Relaxed structures from a DFT study of interstitial H in a stack of amorphous Al2O3 between Mo(110) electrodes

They can include metastable forms and reference structures, such as a clean host or a free molecule. Learned potentials proposed many of the starting structures, and made any amorphous part.

A periodic cell (Al66HMo80O99), relaxed in r2SCAN:
246
Lattice="10.3305 0 0 -0.961 10.8722 0 0.2817 -0.5914 27.2371" pbc="T T T"
Mo 1.265 0.745 0.029
Mo 8.748 4.206 0.036
Mo 3.201 8.217 0.009
Mo 8.325 9.554 -0.002
Mo 5.47 10.563 0.049
Mo 8.947 1.428 0.065
Mo 3.649 2.825 0.072
Mo 6.106 4.971 0.094
Mo 0.832 6.162 0.056
Mo 8.557 6.868 0.067
Mo 7.032 8.655 2.134
Mo 1.776 9.979 2.149
Mo 7.783 0.506 2.196
Mo 5.11 1.188 2.188
Mo 2.493 1.83 2.162
Mo -0.125 2.515 2.199
Mo 7.528 3.18 2.207
Mo 4.892 3.899 2.173
Mo 2.27 4.543 2.181
Mo -0.344 5.182 2.193
Mo 7.305 5.951 2.209
Mo 4.636 6.606 2.203
Mo 2.006 7.24 2.18
Mo -0.625 7.933 2.2
Mo 4.384 9.34 2.158
Mo -0.852 10.657 2.202
Mo 3.932 0.147 4.403
Mo 1.309 0.784 4.426
Mo 8.976 1.484 4.431
Mo 6.333 2.183 4.412
Mo 3.689 2.85 4.421
Mo 1.063 3.497 4.39
Mo 8.74 4.21 4.415
Mo 6.094 4.891 4.424
Mo 3.457 5.557 4.413
Mo 0.82 6.238 4.397
Mo 8.49 6.94 4.375
Mo 5.839 7.63 4.415
Mo 3.209 8.301 4.416
Mo 0.588 8.957 4.42
Mo 8.25 9.652 4.429
Mo 5.612 10.333 4.403
Mo 5.158 1.136 6.644
Mo -0.124 2.514 6.628
Mo 2.274 4.573 6.634
Mo -0.359 5.202 6.554
Mo 7.276 5.897 6.607
Mo 4.67 6.63 6.624
Mo 2.013 7.259 6.65
Mo -0.611 7.944 6.623
Mo 7.039 8.659 6.628
Mo 4.397 9.317 6.648
Mo -0.859 10.671 6.635
Mo 7.789 0.489 6.668
Mo 2.506 1.839 6.675
Mo 7.573 3.208 6.656
Mo 4.918 3.863 6.698
Mo 1.775 9.967 6.672
Mo 8.531 6.865 8.633
Mo 5.802 7.575 8.749
Mo 3.908 0.123 8.831
Mo 9.155 1.457 8.784
Mo 3.741 2.791 8.832
Mo 1.006 3.653 8.833
Mo 8.782 4.249 8.807
Mo 3.382 5.463 8.751
Mo 3.2 8.158 8.847
Mo 0.532 9.007 8.79
Mo 1.373 0.735 8.907
Mo 6.002 4.937 8.895
Mo 0.709 6.293 8.901
Mo 5.651 10.392 8.908
Mo 6.294 2.123 8.964
Mo 8.263 9.622 8.955
O 7.233 3.737 10.033
O 9.823 3.085 10.208
O 2.698 4.032 10.271
O 1.333 7.711 10.384
O 4.365 7.764 10.748
Al 7.86 0.531 11.013
Al 8.286 7.754 11.021
O 3.992 -0.195 11.064
O 1.16 1.043 11.079
Al 4.45 9.528 11.133
Al 9.48 10.441 11.134
Al 4.956 1.44 11.156
O 5.504 4.954 11.254
Al 5.336 6.606 11.618
Al 6.922 4.017 11.777
Al 2.569 3.474 11.942
Al 2.537 0.364 12.002
O 3.449 1.989 11.997
O 8.09 2.19 11.991
Al 9.611 3.289 11.963
O 6.95 7.243 12.072
Al 0.81 8.023 12.055
O 8.544 4.704 12.249
O 0.485 9.736 12.189
O 9.055 -0.171 12.303
O 9.512 7.343 12.375
O 0.91 3.677 12.598
O 5.868 1.052 12.771
O 4.111 9.401 12.932
O 4.879 6.871 13.346
O 6.301 3.516 13.42
Al 8.974 5.955 13.405
O 1.885 7.563 13.418
O 3.209 4.197 13.46
Al 7.271 2.006 13.594
O 3.024 0.138 13.774
Al 4.821 0.096 13.817
Al 6.564 7.359 13.818
Al 3.588 7.976 13.776
Al 7.871 10.292 13.984
H 9.7 2.083 14.167
O 9.056 2.808 14.224
Al 4.744 3.748 14.295
Al 1.542 4.45 14.268
O 0.112 5.69 14.326
O 6.953 8.908 14.332
O 7.598 6.12 14.55
O 7.735 0.672 14.686
O 10.368 -0.221 14.88
Al 1.832 -0.271 15.009
Al 1.115 7.048 15.101
O 4.593 2.241 15.182
O 1.009 3.19 15.367
O 5.146 5.138 15.358
O 2.325 5.732 15.395
O 4.406 10.439 15.375
O 3.793 7.929 15.56
O 1.243 8.959 15.633
Al 9.571 3.396 15.934
Al 3.887 6.182 16.028
Al 6.967 -0.094 16.133
O 2.066 1.022 16.215
Al 6.79 5.351 16.174
O 7.891 3.891 16.341
Al 3.727 1.566 16.523
Al 9.895 -0.018 16.618
Al 3.685 9.41 16.7
O 7.491 9.895 16.716
O 0.316 6.98 16.759
O 9.789 1.75 16.946
Al 1.365 2.62 17.133
O 6.726 6.864 17.116
O 6.816 1.234 17.302
O 0.191 4.107 17.375
Al 0.736 8.58 17.395
O 4.267 0.232 17.523
O 5.258 9.508 17.588
O -0.262 10.022 17.608
O 3.12 2.81 17.692
Al 6.903 2.955 17.726
O 5.917 4.384 17.689
O 4.018 6.269 17.726
Al 6.784 8.508 17.665
Al 0.403 5.701 17.98
O 2.55 8.684 17.997
Al 5.727 0.329 18.64
Al 9.509 1.924 18.749
Al 5.298 5.578 18.845
O 8.253 3.152 18.951
O 1.748 6.189 19.013
Al 3.233 7.218 19.01
O 0.852 2.307 19.114
O 9.368 0.257 19.206
O 5.573 2.176 19.216
Al 3.975 2.961 19.249
O 0.336 8.421 19.21
O 9.573 5.924 19.282
O 7.381 8.562 19.338
Al -0.56 9.945 19.474
Al 2.184 9.657 19.6
Al 8.377 4.758 19.736
O 4.941 7.195 19.748
O 3.96 4.622 19.823
O 3.751 10.292 19.911
O 1.886 -0.069 20.049
O 6.924 0.291 20.039
O 6.705 5.288 20.04
Al 0.781 7.012 20.323
Al 7.401 10.146 20.405
O 2.374 8.162 20.545
Al 1.595 1.606 20.554
Al 6.444 7.627 20.639
O 3.268 2.125 20.677
Al 6.53 1.867 20.905
O 9.043 9.843 21.179
O 9.056 4.559 21.4
Al 3.226 5.045 21.406
Al 4.722 10.085 21.385
O 8.148 1.98 21.49
O 6.272 9.188 21.465
O 5.666 3.304 21.602
O -0.358 7.461 21.647
O 1.914 6.151 21.668
Al 6.181 4.998 21.916
O 0.587 2.045 21.99
O 7.277 6.622 21.95
O 5.417 0.863 22.143
O 4.611 5.864 22.127
Al 4.214 2.444 22.249
Al 9.344 2.962 22.156
Al 8.977 6.155 22.175
Al 2.635 7.732 22.357
O 3.894 8.974 22.489
O 2.945 3.748 22.563
Al -0.448 9.071 22.61
O 1.383 -0.277 23.446
O 1.226 8.318 23.478
Al 0.691 1.32 23.692
O 8.395 8.885 23.656
O 9.264 3.497 23.826
O 6.159 4.73 23.754
Al 4.782 5.989 23.95
O 8.911 6.154 23.913
O 4.393 2.185 24.01
O 5.854 7.421 24.013
O 5.759 10.242 23.978
Al 5.499 0.721 24.084
O 9.297 0.96 24.061
O 3.325 7.148 24.058
Al 7.598 7.34 24.181
Al 4.614 8.791 24.197
Al 2.374 3.956 24.266
Al 7.488 10.295 24.252
O 1.162 5.311 24.422
O 6.73 1.975 24.702
O 1.493 2.501 24.72
Al 1.52 9.82 24.727
O 3.321 10.255 24.685
Al 5.482 3.431 24.865
O 3.903 4.674 24.899
Al 9.75 4.887 24.923
Al 1.676 7.026 24.883
Al 8.467 2.362 24.999
O 7.755 7.451 25.966
O 4.939 8.476 26.022
O 7.517 10.164 26.006
Mo 4.163 -0.351 27.098
Mo 1.291 2.823 27.063
Mo 3.762 5.004 27.12
Mo 0.88 8.399 27.14
Mo 6.57 1.714 27.17
Mo 6.096 7.051 27.21

A periodic cell (Al66HMo80O99), relaxed in r2SCAN:
246
Lattice="10.3305 0 0 -0.961 10.8722 0 0.2817 -0.5914 27.2371" pbc="T T T"
Mo 1.265 0.74 0.038
Mo 8.749 4.2 0.042
Mo 3.205 8.213 0.017
Mo 8.324 9.548 0.006
Mo 8.946 1.42 0.069
Mo 3.648 2.819 0.083
Mo 6.105 4.963 0.1
Mo 0.832 6.155 0.065
Mo 8.559 6.861 0.073
Mo 5.467 10.55 0.055
Mo 7.044 8.648 2.143
Mo 7.793 0.5 2.204
Mo 5.119 1.182 2.196
Mo 2.5 1.826 2.174
Mo -0.117 2.511 2.21
Mo 7.539 3.175 2.217
Mo 4.901 3.894 2.183
Mo 2.278 4.539 2.193
Mo -0.335 5.177 2.203
Mo 7.315 5.944 2.219
Mo 4.646 6.601 2.212
Mo 2.013 7.234 2.189
Mo -0.617 7.929 2.211
Mo 4.394 9.334 2.167
Mo 1.784 9.974 2.161
Mo -0.844 10.652 2.212
Mo 3.947 0.145 4.413
Mo 1.322 0.784 4.441
Mo 8.994 1.48 4.446
Mo 6.352 2.179 4.423
Mo 3.704 2.846 4.433
Mo 1.077 3.495 4.407
Mo 8.76 4.203 4.434
Mo 6.112 4.885 4.435
Mo 3.473 5.552 4.424
Mo 0.835 6.234 4.412
Mo 8.509 6.931 4.389
Mo 5.857 7.622 4.425
Mo 3.225 8.297 4.426
Mo 0.603 8.953 4.433
Mo 8.267 9.647 4.441
Mo 5.629 10.328 4.413
Mo 5.181 1.133 6.649
Mo -0.33 5.196 6.59
Mo 7.303 5.886 6.626
Mo 4.695 6.626 6.628
Mo -0.588 7.94 6.639
Mo 7.068 8.655 6.639
Mo 7.82 0.489 6.678
Mo 2.524 1.839 6.694
Mo -0.1 2.514 6.663
Mo 7.602 3.206 6.673
Mo 4.938 3.857 6.706
Mo 2.295 4.57 6.654
Mo 2.034 7.258 6.664
Mo 4.422 9.312 6.652
Mo 1.795 9.967 6.68
Mo -0.841 10.671 6.655
Mo 8.558 6.866 8.649
Mo 3.943 0.118 8.825
Mo 9.197 1.475 8.829
Mo 3.764 2.79 8.844
Mo 3.404 5.469 8.762
Mo 5.829 7.573 8.756
Mo 3.224 8.155 8.844
Mo 0.551 9.01 8.808
Mo 1.4 0.729 8.932
Mo 6.319 2.116 8.948
Mo 1.026 3.636 8.896
Mo 8.848 4.247 8.871
Mo 6.028 4.932 8.897
Mo 0.736 6.303 8.932
Mo 5.699 10.392 8.903
Mo 8.302 9.628 8.987
O 7.256 3.72 9.998
O 9.876 3.084 10.324
O 2.739 4.061 10.283
O 1.351 7.79 10.425
O 4.419 7.708 10.714
O 4.063 -0.22 11.046
Al 7.819 0.59 11.05
Al 8.348 7.74 11.038
O 1.221 0.977 11.113
Al 4.516 9.478 11.076
Al 5.043 1.427 11.153
O 5.574 4.937 11.23
Al 9.478 10.446 11.205
Al 5.41 6.583 11.613
Al 6.988 3.972 11.761
O 3.526 2.017 11.947
Al 2.654 0.4 11.965
O 8.049 2.244 11.952
Al 2.653 3.511 11.957
O 6.989 7.287 12.08
Al 0.828 8.046 12.093
Al 9.643 3.249 12.196
O 8.58 4.74 12.197
O 9.022 -0.125 12.303
O 9.554 7.343 12.416
O 0.478 9.771 12.491
O 1.017 3.674 12.649
O 5.98 1.023 12.742
O 4.233 9.307 12.877
O 4.935 6.817 13.335
O 6.327 3.522 13.421
Al 9.009 5.922 13.408
O 1.939 7.514 13.387
O 3.287 4.211 13.482
Al 4.99 -0.016 13.737
O 3.225 0.086 13.656
Al 7.455 2.125 13.659
Al 3.64 7.914 13.74
Al 6.6 7.383 13.824
Al 7.835 10.329 13.975
O 9.12 2.918 14.059
Al 4.814 3.786 14.325
Al 1.617 4.428 14.287
O 0.149 5.632 14.336
O 6.895 8.958 14.348
O 7.647 6.15 14.549
Al 0.843 10.316 14.517
O 7.793 0.741 14.739
O 10.367 -0.319 14.799
Al 1.119 7.013 15.082
H 1.69 1.713 15.343
O 4.602 2.378 15.32
O 5.193 5.195 15.361
O 2.35 5.733 15.416
O 4.47 10.459 15.357
O 1.153 3.144 15.467
O 3.828 7.938 15.531
O 1.228 8.888 15.508
Al 9.554 3.331 15.739
O 2.105 0.884 15.763
Al 3.918 6.201 16.029
Al 7.016 -0.072 16.146
O 7.862 3.834 16.248
Al 6.832 5.386 16.152
Al 9.999 0.004 16.518
Al 3.652 1.535 16.462
O 0.251 7.042 16.712
Al 3.721 9.42 16.658
O 7.561 9.947 16.738
O 9.869 1.777 16.938
O 6.775 6.917 17.054
O 6.815 1.242 17.325
O 0.051 4.253 17.264
Al 0.742 8.631 17.315
Al 1.218 2.923 17.377
O 4.211 0.215 17.466
Al 6.906 2.986 17.617
Al 6.822 8.54 17.639
O 5.28 9.535 17.567
O -0.165 10.123 17.576
O 2.965 2.676 17.731
O 5.947 4.426 17.68
O 3.995 6.249 17.731
O 2.54 8.683 17.942
Al 0.256 5.815 17.956
Al 5.699 0.344 18.618
Al 9.413 1.902 18.728
O 8.203 3.159 18.895
Al 5.241 5.53 18.874
O 1.664 6.204 18.97
Al 3.184 7.212 18.984
O 9.352 0.255 19.207
O 5.48 2.14 19.221
O 0.721 2.444 19.176
O 0.301 8.438 19.15
Al 3.896 2.899 19.273
O 9.445 5.964 19.262
O 7.352 8.57 19.335
Al -0.577 9.959 19.443
Al 2.15 9.68 19.548
Al 8.314 4.74 19.731
O 3.877 4.579 19.799
O 4.898 7.167 19.752
O 3.722 10.292 19.875
O 1.851 -0.028 20.001
O 6.896 0.295 20.033
O 6.634 5.21 20.061
Al 0.758 7.051 20.308
Al 7.377 10.144 20.4
O 2.326 8.187 20.51
Al 1.507 1.622 20.567
Al 6.399 7.639 20.629
O 3.183 2.114 20.709
Al 6.465 1.87 20.893
O 9.033 9.853 21.165
O 9.045 4.568 21.38
Al 3.188 5.031 21.409
Al 4.688 10.09 21.362
O 8.089 2.031 21.454
O 6.24 9.196 21.457
O 5.587 3.292 21.603
O 1.897 6.169 21.633
O -0.382 7.475 21.629
Al 6.141 4.981 21.909
O 7.241 6.619 21.904
O 0.525 2.042 22.005
O 5.37 0.854 22.137
O 4.574 5.849 22.12
Al 8.94 6.169 22.143
Al 9.294 2.976 22.157
Al 4.154 2.434 22.268
Al 2.608 7.739 22.343
O 3.872 8.97 22.467
O 2.895 3.749 22.578
Al -0.47 9.08 22.606
O 1.355 -0.27 23.451
O 1.204 8.324 23.464
O 8.371 8.891 23.648
Al 0.654 1.325 23.706
O 6.135 4.722 23.743
O 9.222 3.505 23.828
Al 4.761 5.987 23.942
O 8.881 6.161 23.886
O 4.361 2.177 24.022
O 3.305 7.153 24.046
O 5.839 7.417 23.998
O 5.737 10.24 23.976
Al 5.473 0.716 24.084
O 9.259 0.966 24.06
Al 7.582 7.348 24.192
Al 4.592 8.787 24.189
Al 2.343 3.964 24.287
Al 7.463 10.296 24.258
O 1.135 5.323 24.418
O 6.702 1.974 24.698
O 1.461 2.505 24.728
Al 1.499 9.822 24.731
O 3.302 10.244 24.676
Al 5.459 3.43 24.866
O 3.884 4.677 24.898
Al 9.719 4.902 24.913
Al 1.659 7.034 24.884
Al 8.436 2.367 25.009
O 7.752 7.446 25.97
O 4.935 8.469 26.017
O 7.512 10.155 26.009
Mo 4.161 -0.358 27.109
Mo 1.288 2.818 27.072
Mo 3.762 4.997 27.125
Mo 0.882 8.394 27.144
Mo 6.568 1.702 27.181
Mo 6.096 7.043 27.217

A periodic cell (Al66HMo80O99), relaxed in r2SCAN:
246
Lattice="10.3305 0 0 -0.961 10.8722 0 0.2817 -0.5914 27.2371" pbc="T T T"
Mo 1.263 0.7 0.035
Mo 8.951 1.401 0.048
Mo 8.75 4.167 0.029
Mo 0.831 6.123 0.039
Mo 8.548 6.833 0.044
Mo 3.194 8.173 0
Mo 5.468 10.538 0.047
Mo 3.647 2.785 0.076
Mo 6.118 4.943 0.1
Mo 7.03 8.615 2.118
Mo 4.382 9.307 2.15
Mo 1.771 9.942 2.149
Mo 7.779 0.472 2.188
Mo 5.105 1.153 2.187
Mo 2.488 1.796 2.161
Mo -0.138 2.478 2.197
Mo 7.527 3.148 2.203
Mo 4.889 3.861 2.173
Mo 2.262 4.507 2.181
Mo -0.349 5.149 2.185
Mo 7.304 5.912 2.204
Mo 4.635 6.574 2.199
Mo 2.003 7.205 2.173
Mo -0.628 7.895 2.191
Mo -0.859 10.622 2.194
Mo 3.926 0.108 4.395
Mo 1.294 0.756 4.425
Mo 8.965 1.449 4.431
Mo 6.332 2.143 4.411
Mo 3.683 2.813 4.418
Mo 1.05 3.465 4.391
Mo 8.737 4.169 4.423
Mo 6.092 4.85 4.423
Mo 3.452 5.518 4.405
Mo 0.811 6.201 4.395
Mo 8.482 6.9 4.37
Mo 5.834 7.589 4.405
Mo 3.204 8.261 4.412
Mo 0.577 8.92 4.41
Mo 8.24 9.612 4.421
Mo 5.606 10.293 4.394
Mo 5.161 1.087 6.63
Mo 2.263 4.535 6.627
Mo -0.366 5.165 6.574
Mo 7.277 5.859 6.616
Mo 4.669 6.59 6.62
Mo 1.999 7.223 6.635
Mo -0.624 7.904 6.617
Mo 7.033 8.624 6.622
Mo 4.397 9.271 6.639
Mo -0.883 10.64 6.616
Mo 7.785 0.453 6.676
Mo 2.49 1.801 6.661
Mo -0.14 2.481 6.667
Mo 7.56 3.171 6.673
Mo 4.918 3.827 6.683
Mo 1.766 9.932 6.651
Mo 8.505 6.824 8.637
Mo 3.378 5.452 8.718
Mo 3.895 0.065 8.811
Mo 9.124 1.403 8.839
Mo 3.764 2.744 8.785
Mo 5.789 7.538 8.764
Mo 3.163 8.108 8.83
Mo 0.494 8.971 8.754
Mo 1.339 0.683 8.88
Mo 0.96 3.622 8.863
Mo 8.778 4.202 8.878
Mo 6.012 4.9 8.928
Mo 0.694 6.251 8.901
Mo 8.249 9.59 8.946
Mo 5.665 10.386 8.93
Mo 6.295 2.078 8.968
O 7.21 3.657 10.044
O 2.764 4.01 10.159
O 9.816 3.054 10.312
O 1.306 7.79 10.365
O 4.389 7.65 10.669
O 1.15 0.927 10.932
O 3.834 -0.202 11.033
Al 8.248 7.796 11.026
Al 4.318 9.455 11.03
Al 4.787 1.417 11.095
O 5.579 4.93 11.239
Al 9.334 10.461 11.186
Al 7.519 0.789 11.41
Al 5.368 6.572 11.66
Al 2.636 3.643 11.841
Al 6.967 3.91 11.849
Al 0.774 8.069 12.047
Al 2.432 0.409 12.05
O 3.356 2.06 12.132
O 6.916 7.345 12.082
O 8.032 2.366 12.166
Al 9.63 3.339 12.22
O 8.522 4.793 12.228
O 8.916 -0.065 12.289
O 9.482 7.392 12.332
O 5.904 0.831 12.432
O 1.003 3.974 12.421
O 0.391 9.787 12.427
O 4.155 9.235 12.813
H 1.335 1.262 13.332
O 3.328 4.414 13.283
O 1.903 7.559 13.307
Al 8.961 6.007 13.4
O 4.91 6.816 13.375
O 6.252 3.501 13.492
Al 5.059 -0.099 13.673
O 3.275 0.066 13.672
Al 6.555 7.473 13.85
Al 3.577 7.883 13.761
Al 7.769 10.466 13.995
Al 1.641 4.743 14.052
O 9.385 3.101 14.176
O 0.149 5.813 14.243
Al 2.535 1.901 14.319
Al 4.731 3.889 14.301
O 6.785 9.092 14.275
Al 7.664 2.677 14.364
O 7.59 6.197 14.526
Al 0.776 10.338 14.583
O 7.747 0.906 14.748
O 9.335 10.497 14.817
O 1.536 3.241 14.964
O 4.11 2.389 15.075
Al 1.058 7.097 15.118
O 2.377 5.888 15.295
O 4.487 10.518 15.324
O 5.095 5.186 15.425
O 3.832 8.011 15.535
O 1.183 8.881 15.492
O 2.147 0.823 15.724
Al -0.054 3.135 15.763
O 7.383 3.586 15.936
Al 3.89 6.279 16.073
Al 7.007 -0.011 16.151
Al 6.757 5.375 16.154
Al 9.983 -0.003 16.548
Al 3.458 1.577 16.67
Al 3.721 9.489 16.662
O 7.524 9.965 16.709
O 9.85 1.73 16.831
O 0.319 7.025 16.772
O 6.742 6.986 16.939
O -0.06 4.305 17.005
O 6.72 1.257 17.33
Al 0.757 8.618 17.361
O 4.215 0.227 17.482
Al 6.893 2.983 17.63
Al 6.799 8.568 17.62
O 5.266 9.561 17.575
O -0.15 10.108 17.558
O 3.205 2.774 17.833
O 6.133 4.562 17.77
O 4.045 6.296 17.762
Al 0.396 5.659 17.904
O 2.554 8.712 17.945
Al 5.692 0.382 18.638
Al 9.645 2.061 18.611
O 8.257 3.202 18.811
Al 5.284 5.595 18.929
O 1.742 6.223 18.963
Al 3.219 7.265 19.004
O 9.393 0.347 19.134
O 0.338 8.508 19.19
O 5.588 2.204 19.303
Al 3.968 2.938 19.33
O 9.616 5.925 19.28
O 7.378 8.582 19.31
Al -0.538 10.063 19.413
O 0.553 2.656 19.632
Al 2.15 9.714 19.56
Al 8.389 4.755 19.687
O 4.928 7.224 19.791
O 4.007 4.623 19.877
O 3.726 10.325 19.899
O 1.886 0.056 19.994
O 6.907 0.289 20.048
O 6.744 5.4 20.126
Al 0.734 7.033 20.237
Al 7.424 10.197 20.347
O 2.351 8.208 20.516
Al 1.553 1.699 20.643
Al 6.475 7.636 20.636
O 3.263 2.138 20.776
Al 6.556 1.884 20.911
O 9.063 9.901 21.139
Al 4.746 10.097 21.341
O 9.022 4.564 21.389
Al 3.24 5.065 21.424
O 8.156 1.96 21.544
O 6.308 9.208 21.458
O -0.359 7.483 21.616
O 5.708 3.318 21.676
O 1.931 6.18 21.655
Al 6.217 5.014 21.959
Al 9.417 2.951 22.071
O 7.303 6.678 22.073
O 5.427 0.862 22.167
O 0.643 2.03 22.172
O 4.636 5.864 22.163
Al 9.013 6.152 22.155
Al 4.23 2.461 22.272
Al 2.629 7.761 22.305
O 3.905 8.985 22.474
O 2.969 3.787 22.611
Al -0.477 9.096 22.563
O 1.356 -0.292 23.503
O 1.229 8.314 23.47
O 8.393 8.883 23.64
Al 0.684 1.31 23.796
O 9.28 3.476 23.793
O 6.175 4.753 23.821
O 8.973 6.156 23.905
O 4.38 2.183 24.042
Al 4.772 5.997 23.966
O 5.747 10.235 24.019
Al 5.492 0.712 24.057
O 3.32 7.158 24.067
Al 7.585 7.303 24.078
O 5.833 7.429 24.056
O 9.294 0.933 24.166
Al 4.599 8.785 24.184
Al 2.389 3.943 24.285
Al 7.477 10.266 24.259
O 1.176 5.289 24.47
O 6.709 1.966 24.737
Al 1.513 9.789 24.707
O 3.305 10.249 24.701
O 1.512 2.5 24.826
Al 1.661 7.025 24.836
Al 5.474 3.428 24.87
O 3.905 4.675 24.94
Al 9.747 4.858 24.885
Al 8.448 2.371 24.954
O 7.753 7.406 25.923
O 4.91 8.471 26.041
O 7.506 10.119 26.023
Mo 4.158 -0.385 27.085
Mo 1.295 2.793 27.053
Mo 3.769 4.978 27.127
Mo 0.876 8.359 27.14
Mo 6.573 1.684 27.165
Mo 6.105 7.026 27.187
Mo 8.609 8.908 27.212
